Relaxed structures: P42/m La2Pd2O5(110) on P-3m1 MgO2H2(0001)

1 cell of La2Pd2O5(110) on 6 of MgO2H2(0001), with [001] along [1-100]; the film is strained by −0.9% and −3.7% in the plane and +2.5% along its normal. The learned potential PET-MAD placed the film on the substrate, for up to three pairs of terminations. DFT then relaxed up to 6 Å on each side of the interface, with the rest of the substrate held and the rest of the film rigid, and the same atoms of each slab alone.

The interface (48 H, 20 La, 24 Mg, 98 O and 20 Pd atoms), relaxed in r2SCAN+rVV10:
210
Lattice="0 5.4035 0 -9.3592 0 0 0 0 56" pbc="T T F"
H -7.788 0.891 6.975
H -4.668 0.891 6.975
H -1.549 0.891 6.975
H -9.348 3.593 6.975
H -6.228 3.593 6.975
H -3.109 3.593 6.975
O -7.794 0.896 7.93
O -4.675 0.896 7.93
O -1.555 0.896 7.93
O -9.354 3.598 7.93
O -6.234 3.598 7.93
O -3.115 3.598 7.93
Mg -7.795 2.698 8.954
Mg -4.675 2.698 8.954
Mg -1.555 2.698 8.954
Mg -9.355 5.399 8.954
Mg -6.235 5.399 8.954
Mg -3.115 5.399 8.954
O -9.353 1.796 10
O -6.233 1.796 10
O -3.113 1.796 10
O -7.793 4.498 10
O -4.673 4.498 10
O -1.553 4.498 10
H -9.357 1.798 10.959
H -6.237 1.798 10.959
H -3.118 1.798 10.959
H -7.797 4.5 10.959
H -4.678 4.5 10.959
H -1.558 4.5 10.959
H -7.799 0.901 11.58
H -4.68 0.901 11.58
H -1.56 0.901 11.58
H -6.239 3.602 11.58
H -3.12 3.602 11.58
H 0 3.602 11.58
O -7.799 0.901 12.545
O -4.68 0.901 12.545
O -1.56 0.901 12.545
O -6.239 3.602 12.545
O -3.12 3.602 12.545
O 0 3.602 12.545
Mg -6.239 0 13.583
Mg -3.12 0 13.583
Mg 0 0 13.583
Mg -7.799 2.702 13.583
Mg -4.68 2.702 13.583
Mg -1.56 2.702 13.583
O -6.239 1.801 14.621
O -3.12 1.801 14.621
O 0 1.801 14.621
O -7.799 4.503 14.621
O -4.68 4.503 14.621
O -1.56 4.503 14.621
H -6.239 1.801 15.585
H -3.12 1.801 15.585
H 0 1.801 15.585
H -7.799 4.503 15.585
H -4.68 4.503 15.585
H -1.56 4.503 15.585
H -7.799 0.901 16.154
H -4.68 0.901 16.154
H -1.56 0.901 16.154
H -6.239 3.602 16.154
H -3.12 3.602 16.154
H 0 3.602 16.154
O -7.799 0.901 17.119
O -4.68 0.901 17.119
O -1.56 0.901 17.119
O -6.239 3.602 17.119
O -3.12 3.602 17.119
O 0 3.602 17.119
Mg -6.239 0 18.156
Mg -3.12 0 18.156
Mg 0 0 18.156
Mg -7.799 2.702 18.156
Mg -4.68 2.702 18.156
Mg -1.56 2.702 18.156
O -6.239 1.801 19.194
O -3.12 1.801 19.194
O 0 1.801 19.194
O -7.799 4.503 19.194
O -4.68 4.503 19.194
O -1.56 4.503 19.194
H -0.033 1.905 20.149
H -7.703 4.529 20.15
H -3.063 1.714 20.151
H -6.289 1.781 20.154
H -1.643 4.444 20.151
H -4.662 4.551 20.155
H -3.173 3.53 20.643
H -4.767 0.979 20.688
H -1.347 0.815 20.776
H -6.246 3.552 20.819
H -7.934 0.904 21.018
H -9.236 3.692 20.956
O -4.726 0.935 21.647
O -3.104 3.635 21.595
O -1.468 0.905 21.725
O -6.283 3.592 21.778
O -9.316 3.591 21.909
O -7.832 0.881 21.974
Mg -3.115 0.021 22.668
Mg -4.638 2.718 22.744
Mg -1.638 2.735 22.716
Mg -6.173 0.009 22.815
Mg -7.779 2.708 22.919
Mg -0.055 5.372 22.955
O -3.102 1.771 23.651
O -4.633 4.519 23.698
O -1.594 4.449 23.848
O -6.235 1.79 23.954
O -7.654 4.449 24.085
O -9.342 1.659 24.153
H -4.363 4.67 24.621
H -0.809 1.675 24.659
H -3.135 1.822 24.655
H -7.053 4.035 24.724
H -2.123 4.596 24.671
H -5.731 1.96 24.769
O -3.035 2.174 26.133
O -3.074 4.815 26.073
La -7.743 0.811 26.154
Pd -4.493 3.48 26.55
O -5.962 2.136 26.919
O -5.971 4.825 26.908
La -1.302 3.505 27.158
Pd -2.765 0.776 27.494
O -8.789 2.143 27.732
O -8.779 4.868 27.723
Pd -5.46 0.777 28.334
La -7.055 3.497 28.66
O -2.234 2.113 28.937
O -2.234 4.846 28.944
Pd -3.679 3.48 29.316
La -0.188 0.792 29.59
O -5.116 2.157 29.791
O -5.111 4.809 29.795
O -7.855 2.161 30.768
O -7.859 4.818 30.772
La -3.376 0.786 30.949
Pd -9.262 3.486 31.329
O -1.316 2.089 31.716
O -1.322 4.863 31.725
La -5.893 3.499 31.909
Pd -7.474 0.79 32.228
O -4.148 2.138 32.699
O -4.147 4.849 32.702
Pd -0.815 0.785 33.17
La -2.404 3.484 33.493
O -6.976 2.117 33.677
O -6.975 4.89 33.685
Pd -8.391 3.496 34.072
La -4.895 0.789 34.472
O -0.433 2.163 34.622
O -0.444 4.816 34.627
O -3.169 2.166 35.615
O -3.181 4.817 35.62
La -8.077 0.79 35.768
Pd -4.583 3.486 36.169
O -5.996 2.089 36.556
O -6.001 4.863 36.565
La -1.213 3.499 36.749
Pd -2.794 0.79 37.069
O -8.827 2.138 37.539
O -8.826 4.849 37.543
Pd -5.495 0.785 38.01
La -7.084 3.484 38.333
O -2.296 2.117 38.517
O -2.295 4.89 38.525
Pd -3.712 3.496 38.913
La -0.215 0.789 39.312
O -5.112 2.163 39.463
O -5.123 4.816 39.468
O -7.849 2.166 40.455
O -7.861 4.817 40.461
La -3.398 0.79 40.609
Pd -9.262 3.486 41.01
O -1.316 2.089 41.397
O -1.322 4.863 41.406
La -5.893 3.499 41.59
Pd -7.474 0.79 41.909
O -4.148 2.138 42.38
O -4.147 4.849 42.383
Pd -0.815 0.785 42.85
La -2.404 3.484 43.174
O -6.976 2.117 43.357
O -6.975 4.89 43.365
Pd -8.391 3.496 43.753
La -4.911 0.794 44.13
O -0.427 2.158 44.313
O -0.427 4.827 44.318
O -3.173 2.171 45.278
O -3.171 4.824 45.278
La -8.079 0.789 45.477
Pd -4.609 3.498 45.762
O -6.037 2.121 46.155
O -6.044 4.87 46.156
La -1.243 3.496 46.398
Pd -2.818 0.796 46.722
O -8.889 2.122 47.4
O -8.89 4.868 47.398
Pd -5.503 0.792 47.64
La -6.906 3.492 47.964
O -2.326 2.152 48.156
O -2.326 4.841 48.153
Pd -3.833 3.495 48.594
La -0.612 0.794 48.823
O -5.247 2.17 49.03
O -5.248 4.819 49.029

The strained slab of P42/m La2Pd2O5(110) alone (20 La, 50 O and 20 Pd atoms), relaxed in r2SCAN+rVV10:
90
Lattice="0 5.4035 0 -9.3592 0 0 0 0 36" pbc="T T F"
O -3.013 2.197 6.528
O -3.012 4.822 6.528
La -7.623 0.807 6.713
Pd -4.445 3.51 6.952
O -5.934 2.165 7.401
O -5.933 4.856 7.402
La -1.363 3.509 7.586
Pd -2.763 0.808 7.919
O -8.727 2.139 8.135
O -8.727 4.878 8.134
Pd -5.424 0.809 8.822
La -7.014 3.509 9.136
O -2.218 2.141 9.393
O -2.217 4.88 9.393
Pd -3.655 3.511 9.78
La -0.18 0.807 10.029
O -5.09 2.188 10.271
O -5.091 4.834 10.271
O -7.841 2.176 11.218
O -7.844 4.843 11.224
La -3.348 0.809 11.409
Pd -9.239 3.507 11.787
O -1.293 2.11 12.174
O -1.299 4.884 12.183
La -5.87 3.52 12.367
Pd -7.451 0.811 12.686
O -4.125 2.159 13.156
O -4.124 4.87 13.16
Pd -0.792 0.806 13.627
La -2.381 3.505 13.95
O -6.953 2.138 14.134
O -6.952 4.911 14.142
Pd -8.368 3.517 14.53
La -4.872 0.81 14.93
O -0.41 2.184 15.08
O -0.421 4.837 15.085
O -3.146 2.186 16.073
O -3.158 4.838 16.078
La -8.054 0.811 16.226
Pd -4.56 3.507 16.627
O -5.973 2.11 17.014
O -5.978 4.884 17.023
La -1.19 3.52 17.207
Pd -2.771 0.811 17.527
O -8.804 2.159 17.997
O -8.804 4.87 18
Pd -5.472 0.806 18.468
La -7.061 3.505 18.791
O -2.273 2.138 18.975
O -2.272 4.911 18.983
Pd -3.689 3.517 19.37
La -0.193 0.81 19.77
O -5.09 2.184 19.92
O -5.1 4.837 19.925
O -7.826 2.186 20.913
O -7.838 4.838 20.918
La -3.375 0.811 21.066
Pd -9.239 3.507 21.467
O -1.293 2.11 21.855
O -1.299 4.884 21.863
La -5.87 3.52 22.047
Pd -7.451 0.811 22.367
O -4.125 2.159 22.837
O -4.124 4.87 22.841
Pd -0.792 0.806 23.308
La -2.381 3.505 23.631
O -6.953 2.138 23.815
O -6.952 4.911 23.823
Pd -8.368 3.517 24.211
La -4.888 0.815 24.587
O -0.404 2.179 24.771
O -0.405 4.848 24.776
O -3.15 2.192 25.735
O -3.148 4.845 25.736
La -8.056 0.81 25.934
Pd -4.586 3.519 26.219
O -6.015 2.142 26.613
O -6.021 4.891 26.613
La -1.22 3.516 26.856
Pd -2.795 0.817 27.18
O -8.866 2.143 27.858
O -8.867 4.889 27.855
Pd -5.48 0.813 28.097
La -6.883 3.512 28.422
O -2.303 2.172 28.614
O -2.303 4.862 28.61
Pd -3.81 3.516 29.052
La -0.589 0.814 29.28
O -5.224 2.19 29.488
O -5.225 4.84 29.486

The interface (48 H, 20 La, 24 Mg, 98 O and 20 Pd atoms), relaxed in r2SCAN+rVV10:
210
Lattice="0 5.4035 0 -9.3592 0 0 0 0 57.6" pbc="T T F"
H -7.788 0.891 7.156
H -4.668 0.891 7.156
H -1.549 0.891 7.156
H -9.348 3.593 7.156
H -6.228 3.593 7.156
H -3.109 3.593 7.156
O -7.794 0.896 8.111
O -4.675 0.896 8.111
O -1.555 0.896 8.111
O -9.354 3.598 8.111
O -6.234 3.598 8.111
O -3.115 3.598 8.111
Mg -7.795 2.698 9.135
Mg -4.675 2.698 9.135
Mg -1.555 2.698 9.135
Mg -9.355 5.399 9.135
Mg -6.235 5.399 9.135
Mg -3.115 5.399 9.135
O -9.353 1.796 10.181
O -6.233 1.796 10.181
O -3.113 1.796 10.181
O -7.793 4.498 10.181
O -4.673 4.498 10.181
O -1.553 4.498 10.181
H -9.357 1.798 11.14
H -6.237 1.798 11.14
H -3.118 1.798 11.14
H -7.797 4.5 11.14
H -4.678 4.5 11.14
H -1.558 4.5 11.14
H -7.799 0.901 11.761
H -4.68 0.901 11.761
H -1.56 0.901 11.761
H -6.239 3.602 11.761
H -3.12 3.602 11.761
H 0 3.602 11.761
O -7.799 0.901 12.726
O -4.68 0.901 12.726
O -1.56 0.901 12.726
O -6.239 3.602 12.726
O -3.12 3.602 12.726
O 0 3.602 12.726
Mg -6.239 0 13.764
Mg -3.12 0 13.764
Mg 0 0 13.764
Mg -7.799 2.702 13.764
Mg -4.68 2.702 13.764
Mg -1.56 2.702 13.764
O -6.239 1.801 14.801
O -3.12 1.801 14.801
O 0 1.801 14.801
O -7.799 4.503 14.801
O -4.68 4.503 14.801
O -1.56 4.503 14.801
H -6.239 1.801 15.766
H -3.12 1.801 15.766
H 0 1.801 15.766
H -7.799 4.503 15.766
H -4.68 4.503 15.766
H -1.56 4.503 15.766
H -7.799 0.901 16.335
H -4.68 0.901 16.335
H -1.56 0.901 16.335
H -6.239 3.602 16.335
H -3.12 3.602 16.335
H 0 3.602 16.335
O -7.799 0.901 17.299
O -4.68 0.901 17.299
O -1.56 0.901 17.299
O -6.239 3.602 17.299
O -3.12 3.602 17.299
O 0 3.602 17.299
Mg -6.239 0 18.337
Mg -3.12 0 18.337
Mg 0 0 18.337
Mg -7.799 2.702 18.337
Mg -4.68 2.702 18.337
Mg -1.56 2.702 18.337
O -6.239 1.801 19.375
O -3.12 1.801 19.375
O 0 1.801 19.375
O -7.799 4.503 19.375
O -4.68 4.503 19.375
O -1.56 4.503 19.375
H -6.217 1.732 20.334
H -0.05 1.82 20.335
H -3.084 1.869 20.333
H -7.738 4.478 20.334
H -4.733 4.549 20.334
H -1.577 4.473 20.335
H -4.567 0.932 20.935
H -6.202 3.538 20.886
H -0.004 3.643 20.949
H -1.598 0.845 20.992
H -7.888 0.873 21.013
H -3.179 3.69 20.968
O -6.243 3.616 21.843
O -4.662 0.92 21.891
O -3.123 3.624 21.924
O -0.02 3.598 21.909
O -7.834 0.89 21.974
O -1.571 0.891 21.952
Mg -6.192 0.003 22.911
Mg -7.784 2.729 22.881
Mg -1.595 2.702 22.936
Mg -4.68 2.726 22.955
Mg -3.147 5.4 23.048
Mg -0.044 5.376 22.984
O -6.255 1.827 23.971
O -3.12 1.811 24.007
O -7.777 4.497 24.004
O -4.719 4.502 23.993
O -1.542 4.471 24.031
O -9.333 1.811 24.076
H -7.604 4.003 24.834
H -5.875 2.044 24.863
H -0.413 2.152 24.866
H -4.967 4.596 24.935
H -3.221 1.771 24.961
H -1.552 4.507 24.991
La -7.716 0.865 26.003
O -5.788 2.209 26.583
O -5.793 4.936 26.586
Pd -7.161 3.571 27.175
O -8.61 2.239 27.616
O -8.603 4.905 27.626
La -3.891 3.58 27.859
Pd -5.473 0.871 28.095
O -2.261 2.247 28.551
O -2.259 4.909 28.555
Pd -8.187 0.873 29.079
La -0.563 3.576 29.274
O -5.038 2.199 29.544
O -5.038 4.954 29.547
Pd -6.463 3.576 29.945
La -2.925 0.877 30.27
O -7.864 2.255 30.493
O -7.861 4.899 30.495
O -1.256 2.26 31.476
O -1.253 4.896 31.47
La -6.122 0.876 31.654
Pd -2.677 3.581 32.019
O -4.096 2.204 32.415
O -4.09 4.978 32.406
La -8.667 3.568 32.599
Pd -0.889 0.873 32.918
O -6.921 2.218 33.392
O -6.922 4.929 33.389
Pd -3.589 0.878 33.859
La -5.179 3.583 34.183
O -0.39 2.177 34.374
O -0.391 4.95 34.366
Pd -1.806 3.571 34.762
La -7.669 0.874 35.162
O -3.218 2.251 35.317
O -3.207 4.904 35.312
O -5.955 2.25 36.31
O -5.944 4.901 36.305
La -1.492 0.873 36.458
Pd -7.357 3.581 36.859
O -8.77 4.978 37.246
O -8.775 2.204 37.255
La -3.987 3.568 37.439
Pd -5.568 0.873 37.759
O -2.241 2.218 38.232
O -2.242 4.929 38.229
Pd -8.269 0.878 38.7
La -0.499 3.583 39.023
O -5.069 2.177 39.215
O -5.07 4.95 39.207
Pd -6.486 3.571 39.602
La -2.99 0.874 40.002
O -7.897 2.251 40.157
O -7.887 4.904 40.152
O -1.264 4.901 41.145
O -1.276 2.25 41.15
La -6.172 0.873 41.298
Pd -2.677 3.581 41.699
O -4.096 2.204 42.096
O -4.09 4.978 42.087
La -8.667 3.568 42.279
Pd -0.889 0.873 42.599
O -6.921 2.218 43.073
O -6.922 4.929 43.069
Pd -3.589 0.878 43.54
La -5.179 3.583 43.863
O -0.391 4.95 44.047
O -0.39 2.177 44.055
Pd -1.806 3.571 44.443
La -7.707 0.869 44.825
O -3.226 2.257 44.983
O -3.226 4.892 44.977
O -5.95 2.239 45.983
O -5.952 4.897 45.983
La -1.559 0.871 46.187
Pd -7.355 3.567 46.526
O -8.787 2.193 46.903
O -8.782 4.944 46.901
La -3.916 3.568 47.206
Pd -5.624 0.866 47.403
O -2.221 2.24 47.879
O -2.217 4.895 47.873
Pd -8.339 0.867 48.335
La -0.61 3.57 48.615
O -5.241 2.198 48.91
O -5.244 4.937 48.913
Pd -6.657 3.567 49.337
O -8.018 2.185 49.86
O -8.017 4.952 49.862
La -6.235 0.869 50.465

The strained slab of P42/m La2Pd2O5(110) alone (20 La, 50 O and 20 Pd atoms), relaxed in r2SCAN+rVV10:
90
Lattice="0 5.4035 0 -9.3592 0 0 0 0 38.4" pbc="T T F"
La -7.623 0.884 6.963
O -5.83 2.204 7.578
O -5.83 4.969 7.578
Pd -7.177 3.586 8.132
O -8.597 2.216 8.522
O -8.597 4.956 8.521
La -3.894 3.586 8.82
Pd -5.493 0.884 9.097
O -2.269 2.262 9.541
O -2.269 4.912 9.538
Pd -8.198 0.884 10.021
La -0.567 3.588 10.219
O -5.042 2.214 10.53
O -5.041 4.957 10.529
Pd -6.475 3.585 10.907
La -2.93 0.885 11.252
O -7.878 2.26 11.443
O -7.878 4.91 11.443
O -1.258 2.269 12.439
O -1.256 4.899 12.432
La -6.131 0.882 12.618
Pd -2.683 3.587 12.981
O -4.102 2.209 13.377
O -4.096 4.984 13.369
La -8.673 3.574 13.561
Pd -0.895 0.879 13.881
O -6.927 2.224 14.355
O -6.928 4.935 14.351
Pd -3.596 0.884 14.822
La -5.185 3.589 15.145
O -0.396 2.183 15.337
O -0.397 4.956 15.329
Pd -1.813 3.577 15.725
La -7.675 0.88 16.125
O -3.224 2.256 16.28
O -3.213 4.91 16.275
O -5.961 2.256 17.273
O -5.95 4.907 17.268
La -1.498 0.879 17.421
Pd -7.363 3.587 17.822
O -8.781 2.209 18.218
O -8.776 4.984 18.209
La -3.993 3.574 18.402
Pd -5.574 0.879 18.721
O -2.248 2.224 19.195
O -2.248 4.935 19.192
Pd -8.275 0.884 19.663
La -0.505 3.589 19.986
O -5.075 2.183 20.177
O -5.077 4.956 20.169
Pd -6.492 3.577 20.565
La -2.996 0.88 20.965
O -7.904 2.256 21.12
O -7.893 4.91 21.115
O -1.282 2.256 22.113
O -1.27 4.907 22.108
La -6.178 0.879 22.261
Pd -2.683 3.587 22.662
O -4.096 4.984 23.049
O -4.102 2.209 23.058
La -8.673 3.574 23.242
Pd -0.895 0.879 23.562
O -6.927 2.224 24.036
O -6.928 4.935 24.032
Pd -3.596 0.884 24.503
La -5.185 3.589 24.826
O -0.396 2.183 25.018
O -0.397 4.956 25.01
Pd -1.813 3.577 25.405
La -7.713 0.875 25.787
O -3.232 2.263 25.946
O -3.232 4.898 25.939
O -5.956 2.245 26.946
O -5.958 4.903 26.945
La -1.565 0.877 27.15
Pd -7.361 3.573 27.488
O -8.794 2.2 27.866
O -8.788 4.95 27.864
La -3.922 3.574 28.169
Pd -5.63 0.872 28.366
O -2.228 2.246 28.841
O -2.224 4.901 28.836
Pd -8.345 0.873 29.298
La -0.616 3.576 29.578
O -5.247 2.204 29.873
O -5.25 4.943 29.875
Pd -6.663 3.573 30.3
O -8.024 2.191 30.823
O -8.023 4.957 30.825
La -6.242 0.875 31.428
